Relaxed crystal structures

K2AgCoF6 (Fm-3m), relaxed in r2SCAN:
{"group": "Fm-3m", "cell": {"a": 8.337}, "sites": [["K", "8c", 0.25, 0.25, 0.25], ["Ag", "4a", 0, 0, 0], ["Co", "4b", 0.5, 0.5, 0.5], ["F", "24e", 0.2781, 0, 0]]}

K2AgCuF6 (R3), relaxed in r2SCAN:
{"group": "R3", "cell": {"a": 5.93, "c": 15.592}, "sites": [["Cu", "3a", 0, 0, 0], ["K", "3a", 0, 0, 0.5104], ["K", "3a", 0, 0, 0.7774], ["Ag", "3a", 0, 0, 0.2965], ["F", "9b", 0.2307, 0.2932, 0.0669], ["F", "9b", 0.7507, 0.7312, 0.9275]]}
